Relaxed structures: Fm-3m PtSn2(110) on Pnma LaScO3(100)

3 cells of PtSn2(110) on 2 of LaScO3(100), with [1-1-2] along [010]; the film is strained by +2.2% and +1.5% in the plane and −1.9% along its normal. The learned potential PET-MAD placed the film on the substrate, for up to three pairs of terminations. DFT then relaxed up to 6 Å on each side of the interface, with the rest of the substrate held and the rest of the film rigid, and the same atoms of each slab alone.

The interface (28 La, 84 O, 18 Pt, 28 Sc and 36 Sn atoms), relaxed in r2SCAN+rVV10:
194
Lattice="0 8.0829 0 -11.3448 0 0 0 0 46.08" pbc="T T F"
O -7.626 0.116 6.823
O -1.954 0.116 6.823
O -7.626 3.926 6.82
O -1.954 3.926 6.82
O -10.838 2.023 7.454
O -5.166 2.023 7.454
La -8.394 6.065 7.539
La -2.721 6.065 7.539
Sc -5.84 0.099 7.76
Sc -0.168 0.099 7.76
Sc -5.842 3.946 7.759
Sc -0.17 3.946 7.759
O -6.074 6.064 7.839
O -0.401 6.064 7.839
La -8.54 2.026 7.851
La -2.867 2.026 7.851
O -9.709 4.442 8.856
O -4.037 4.442 8.856
O -9.71 7.681 8.857
O -4.037 7.681 8.857
O -6.786 0.4 9.475
O -1.114 0.4 9.475
O -6.789 3.637 9.473
O -1.117 3.637 9.473
La -11.245 6.063 10.3
La -5.573 6.063 10.3
O -9.069 2.022 10.373
O -3.396 2.022 10.373
Sc -8.537 0.011 10.563
Sc -2.865 0.011 10.563
Sc -8.537 4.032 10.564
Sc -2.865 4.032 10.564
O -7.968 6.063 10.694
O -2.295 6.063 10.694
La -5.725 2.022 10.875
La -0.053 2.022 10.875
O -10.188 4.469 11.76
O -4.516 4.469 11.76
O -10.188 7.655 11.76
O -4.516 7.655 11.76
O -7.352 0.427 12.293
O -1.679 0.427 12.293
O -7.352 3.614 12.293
O -1.679 3.614 12.293
La -8.571 6.062 13.219
La -2.898 6.062 13.219
O -10.781 2.021 13.285
O -5.108 2.021 13.285
Sc -5.672 0 13.473
Sc 0 0 13.473
Sc -5.672 4.041 13.473
Sc 0 4.041 13.473
La -8.446 2.021 13.727
La -2.774 2.021 13.727
O -6.236 6.062 13.661
O -0.564 6.062 13.661
O -9.665 4.469 14.653
O -3.993 4.469 14.653
O -9.665 7.655 14.653
O -3.993 7.655 14.653
O -6.829 0.427 15.186
O -1.157 0.427 15.186
O -6.829 3.614 15.186
O -1.157 3.614 15.186
La -11.283 6.062 16.112
La -5.61 6.062 16.112
O -9.073 2.021 16.178
O -3.4 2.021 16.178
Sc -8.509 0 16.366
Sc -2.836 0 16.366
Sc -8.509 4.041 16.366
Sc -2.836 4.041 16.366
La -5.735 2.021 16.62
La -0.062 2.021 16.62
O -7.944 6.062 16.554
O -2.272 6.062 16.554
O -10.188 4.469 17.547
O -4.516 4.469 17.547
O -10.188 7.655 17.547
O -4.516 7.655 17.547
O -7.352 0.427 18.079
O -1.679 0.427 18.079
O -7.352 3.614 18.079
O -1.679 3.614 18.079
La -8.571 6.062 19.005
La -2.898 6.062 19.005
O -10.781 2.021 19.071
O -5.108 2.021 19.071
Sc -5.672 0 19.259
Sc 0 0 19.259
Sc -5.672 4.041 19.259
Sc 0 4.041 19.259
O -6.236 6.062 19.447
O -0.564 6.062 19.447
La -8.446 2.021 19.513
La -2.774 2.021 19.513
O -9.665 4.469 20.44
O -3.993 4.469 20.44
O -9.665 7.655 20.44
O -3.993 7.655 20.44
O -6.838 0.404 20.961
O -1.168 0.414 20.97
O -6.83 3.635 20.972
O -1.16 3.632 20.983
La -11.302 6.062 21.912
La -5.636 6.055 21.88
O -9.039 2.023 21.96
O -3.383 2.023 21.95
Sc -8.518 0.01 22.129
Sc -2.837 0.014 22.148
Sc -8.503 4.032 22.156
Sc -2.829 4.024 22.157
O -8.002 6.064 22.313
O -2.317 6.061 22.324
La -5.743 2.001 22.391
La -0.057 2.015 22.408
O -10.277 7.791 23.2
O -10.226 4.37 23.279
O -4.533 4.423 23.289
O -4.563 7.681 23.251
O -7.366 0.395 23.903
O -1.757 0.432 23.933
O -7.348 3.593 23.901
O -1.748 3.643 23.98
La -8.505 6.133 24.75
La -2.832 6.069 24.739
O -5.139 2.001 24.753
O -10.911 2.053 24.811
O -0.495 6.069 24.831
Sc -5.607 4.083 24.931
Sc -11.292 4.134 24.985
O -6.173 6.026 24.988
Sc -11.278 8.019 24.976
Sc -5.589 7.989 24.965
La -8.624 1.964 25.266
La -2.897 1.975 25.376
O -9.521 7.888 25.848
O -9.452 4.342 26.007
O -3.85 7.864 25.95
O -3.9 4.259 26.106
Sn -7.547 7.456 27.943
Sn -0.012 1.95 27.973
Sn -5.809 2.03 28.03
Sn -1.692 7.354 27.956
Sn -9.567 4.479 28.099
Sn -3.645 4.818 28.11
Pt -4.594 7.444 28.141
Pt -0.941 4.574 28.225
Pt -8.514 1.992 28.438
Sn -5.674 6.139 30.219
Sn -3.743 0.696 30.263
Sn -1.89 3.249 30.349
Pt -4.701 3.397 30.286
Pt -8.483 6.035 30.266
Sn -0.014 6.065 30.292
Sn -9.495 0.532 30.369
Pt -0.931 0.634 30.353
Sn -7.446 3.431 30.392
Sn -11.32 2.024 32.526
Pt -8.494 2.004 32.528
Sn -5.668 1.983 32.528
Sn -9.45 4.677 32.528
Sn -3.757 4.719 32.526
Pt -0.931 4.699 32.528
Sn -7.539 7.413 32.526
Pt -4.712 7.393 32.528
Sn -1.887 7.372 32.528
Sn -9.45 0.636 34.766
Sn -3.757 0.677 34.764
Pt -0.931 0.657 34.766
Sn -1.887 3.33 34.766
Sn -7.539 3.372 34.764
Pt -4.712 3.352 34.766
Pt -8.494 6.046 34.766
Sn -5.668 6.024 34.766
Sn -11.32 6.066 34.764
Pt -8.492 2.006 36.947
Pt -0.929 4.7 36.947
Pt -4.711 7.395 36.947
Sn -5.681 1.961 37.009
Sn -11.303 2.052 37.007
Sn -9.463 4.655 37.009
Sn -3.74 4.747 37.007
Sn -1.899 7.35 37.009
Sn -7.522 7.441 37.007
Pt -0.923 0.659 39.045
Pt -4.704 3.353 39.045
Pt -8.486 6.047 39.045
Sn -9.437 0.645 39.321
Sn -3.757 0.675 39.32
Sn -1.874 3.339 39.321
Sn -7.539 3.369 39.32
Sn -5.656 6.034 39.321
Sn -11.321 6.063 39.32

The strained slab of Fm-3m PtSn2(110) alone (18 Pt and 36 Sn atoms), relaxed in r2SCAN+rVV10:
54
Lattice="0 8.0829 0 -11.3448 0 0 0 0 25.6" pbc="T T F"
Sn -5.701 2.008 7.086
Sn -0.008 1.967 7.087
Sn -9.483 4.702 7.086
Sn -3.79 4.662 7.087
Sn -7.571 7.356 7.087
Sn -1.92 7.396 7.086
Pt -8.527 1.988 7.457
Pt -0.964 4.682 7.457
Pt -4.745 7.376 7.457
Sn -9.505 0.591 9.439
Sn -3.768 0.691 9.439
Sn -1.942 3.285 9.439
Sn -7.549 3.385 9.439
Sn -5.724 5.979 9.439
Sn -11.331 6.079 9.439
Pt -0.965 0.64 9.529
Pt -4.746 3.334 9.529
Pt -8.528 6.029 9.529
Pt -8.527 1.988 11.682
Sn -5.702 1.967 11.682
Sn -0.009 2.008 11.68
Sn -9.483 4.661 11.682
Sn -3.791 4.702 11.68
Pt -0.964 4.683 11.682
Sn -7.572 7.397 11.68
Pt -4.746 7.377 11.682
Sn -1.92 7.355 11.682
Sn -9.483 0.62 13.919
Pt -0.964 0.641 13.919
Sn -3.791 0.661 13.918
Pt -4.746 3.335 13.919
Sn -1.92 3.314 13.919
Sn -7.572 3.355 13.918
Pt -8.527 6.03 13.919
Sn -5.702 6.008 13.919
Sn -0.009 6.05 13.918
Pt -8.526 1.99 16.101
Pt -0.963 4.684 16.101
Pt -4.744 7.379 16.101
Sn -5.714 1.945 16.163
Sn -11.337 2.036 16.16
Sn -9.496 4.639 16.163
Sn -3.774 4.73 16.16
Sn -1.933 7.334 16.163
Sn -7.555 7.425 16.16
Pt -0.956 0.642 18.199
Pt -4.738 3.337 18.199
Pt -8.519 6.031 18.199
Sn -9.471 0.629 18.475
Sn -3.791 0.658 18.474
Sn -1.908 3.323 18.475
Sn -7.572 3.353 18.474
Sn -5.689 6.018 18.475
Sn -0.009 6.047 18.474
